HgAl2Se2Te2 (C2)

HgAl2Se2Te2 was derived from HgGa2Se2Te2 (C2; itself a constructed crystal) by replacing Ga by Al.

We optimised the atoms and lattice with plane-wave HSE06 in our DFT code, keeping the symmetry. We then ran G0W0@HSE06 (VASP) on the result. For comparison we relaxed it with r2SCAN (our DFT code).

Computing times, on virtual CPUs of a shared Intel Xeon server
Method | k-points | One run
HSE06 (our DFT code) | 3×3×3 | 2 min on 1 CPU
r2SCAN (our DFT code) | 5×5×6 | 3.7 min on 1 CPU
r2SCAN+rVV10 (our DFT code) | 5×5×6 | 1.8 min on 1 CPU
DD-r2SCANH (VASP) | 3×3×3 | not given
G0W0@HSE06 (VASP) | 2×2×3 | not given
evGW0@r2SCAN (VASP) | 2×2×3 | not given
One run is the wall time to compute the 7-atom cell from scratch, at fixed geometry with those k-points, plus any analysis of its bands, orbitals and charges, which differs between methods. One run of DD-r2SCANH (VASP) leaves out the run for its permittivity. Semilocal runs correct the energies, forces and stresses of HSE06 (our DFT code) for a coarse k-mesh, and a single run's time leaves them out.

The G0W0@HSE06 gap is rough, as its basis and k-mesh aren't fully converged. Spin-orbit coupling is left out of the properties listed below, though the crystal holds Hg and Te. The HSE06 k-mesh is coarse, which can put its gap about 0.05 eV off.

data_HgAl2Se2Te2
_symmetry_space_group_name_H-M 'C2'
_symmetry_Int_Tables_number 5
_cell_length_a 8.396
_cell_length_b 11.28
_cell_length_c 6.011
_cell_angle_alpha 90
_cell_angle_beta 133.34
_cell_angle_gamma 90
loop_
_atom_site_label
_atom_site_fract_x
_atom_site_fract_y
_atom_site_fract_z
Al1 0 0.4858 0
Al2 0 0.2577 0.5
Se1 0.277 0.8609 0.0187
Te1 0.2826 0.1347 0.5372
Hg1 0 0.0022 0

Al has 2 Se at 2.41 and 2 Te at 2.62 to 2.63 Å; Hg has 2 Se at 2.76 and 2 Te at 2.79 Å.

Band gap (eV): HSE06 gives 1.93, G0W0@HSE06 gives 2.38, r2SCAN gives 1.49
Formation energy (eV/atom): HSE06 gives −0.666, r2SCAN gives −0.648
Volume per atom (Å³): HSE06 gives 29.57, r2SCAN gives 29.62
Harmonic-mean hole mass (m_e): r2SCAN gives 0.37

The self-consistent evGW0@r2SCAN in the program VASP gives a band gap of 2.33 eV.

At 0 K, HSE06 finds no imaginary vibration at the zone centre.